Relaxed structures: P42/mnm IrO2(100) on Fm-3m Co(110)

2 cells of IrO2(100) on 3 of Co(110), with [010] along [1-1-2]; the film is strained by −4.0% and −4.0% in the plane and +5.2% along its normal. The learned potential PET-MAD placed the film on the substrate, for up to three pairs of terminations. DFT then relaxed up to 6 Å on each side of the interface, with the rest of the substrate held and the rest of the film rigid, and the same atoms of each slab alone.

The interface (30 Co, 12 Ir and 24 O atoms), relaxed in r2SCAN+rVV10:
66
Lattice="2.4765 3.5023 0 -4.953 3.5023 0 0 0 40.32" pbc="T T F"
Co -1.238 1.751 7.044
Co 1.238 1.751 7.044
Co -1.238 5.253 7.044
Co 0 0 8.282
Co -2.477 3.502 8.282
Co 0 3.502 8.282
Co -1.238 1.751 9.52
Co 1.238 1.751 9.52
Co -1.238 5.253 9.52
Co 0 0 10.758
Co -2.477 3.502 10.758
Co 0 3.502 10.758
Co -1.238 1.751 11.997
Co 1.238 1.751 11.997
Co -1.238 5.253 11.997
Co -4.893 3.508 13.239
Co -2.417 3.512 13.242
Co 0.064 3.512 13.25
Co -1.113 1.773 14.493
Co -3.592 5.269 14.5
Co -1.115 5.265 14.484
Co -4.776 3.523 15.707
Co -2.31 3.522 15.709
Co 0.195 3.533 15.733
Co -0.984 1.816 16.925
Co -1.008 5.25 16.934
Co -3.467 5.281 17.021
Co -2.221 3.479 18.134
Co -4.733 3.567 18.076
Co 0.235 3.587 18.248
O -0.41 0.779 19.644
O -2.772 2.53 19.616
Ir -0.908 2.616 20.269
Ir -3.425 4.3 20.317
O 0.881 2.478 21.122
O -1.589 4.266 21.111
O -1.568 1.608 21.961
O -4.035 3.377 21.977
Ir 1.562 3.413 22.691
Ir -0.906 5.166 22.696
O -2.683 5.278 23.546
O -0.208 3.53 23.55
O -0.204 0.896 24.227
O -2.677 2.646 24.229
Ir -0.905 2.528 25.068
Ir -3.381 4.279 25.066
O 0.852 2.385 25.944
O -1.624 4.137 25.944
O -1.623 1.513 26.56
O -4.099 3.265 26.56
Ir 1.574 3.412 27.428
Ir -0.902 5.163 27.428
O -0.195 3.537 28.28
O -2.672 5.288 28.28
O -0.198 0.907 28.941
O -2.674 2.659 28.941
Ir -0.902 2.539 29.798
Ir -3.378 4.29 29.798
O 0.907 2.471 30.586
O -1.569 4.222 30.586
O -1.613 1.538 31.309
O -4.089 3.29 31.309
Ir 1.544 3.376 32.173
Ir -0.932 5.127 32.173
O -0.013 3.8 33.211
O -2.49 5.551 33.211

The strained slab of P42/mnm IrO2(100) alone (12 Ir and 24 O atoms), relaxed in r2SCAN+rVV10:
36
Lattice="2.4765 3.5023 0 -4.953 3.5023 0 0 0 28" pbc="T T F"
O 0.269 1.146 7.136
O -2.208 2.897 7.136
Ir -0.564 2.594 8.066
Ir -3.041 4.346 8.066
O 1.261 2.55 8.876
O -1.215 4.301 8.875
O -1.179 1.724 9.71
O -3.656 3.476 9.71
Ir 1.93 3.495 10.433
Ir -0.546 5.247 10.432
O 0.154 3.61 11.29
O -2.323 5.36 11.29
O 0.156 0.987 11.979
O -2.32 2.739 11.979
Ir -0.545 2.622 12.82
Ir -3.022 4.373 12.82
O 1.213 2.482 13.694
O -1.264 4.233 13.694
O -1.263 1.609 14.31
O -3.739 3.361 14.31
Ir 1.935 3.508 15.178
Ir -0.542 5.259 15.178
O 0.165 3.633 16.029
O -2.311 5.384 16.029
O 0.163 1.003 16.691
O -2.314 2.755 16.691
Ir -0.541 2.635 17.548
Ir -3.018 4.386 17.548
O 1.267 2.567 18.335
O -1.209 4.318 18.335
O -1.252 1.635 19.059
O -3.729 3.386 19.059
Ir 1.905 3.472 19.923
Ir -0.572 5.223 19.923
O 0.347 3.896 20.961
O -2.13 5.647 20.961
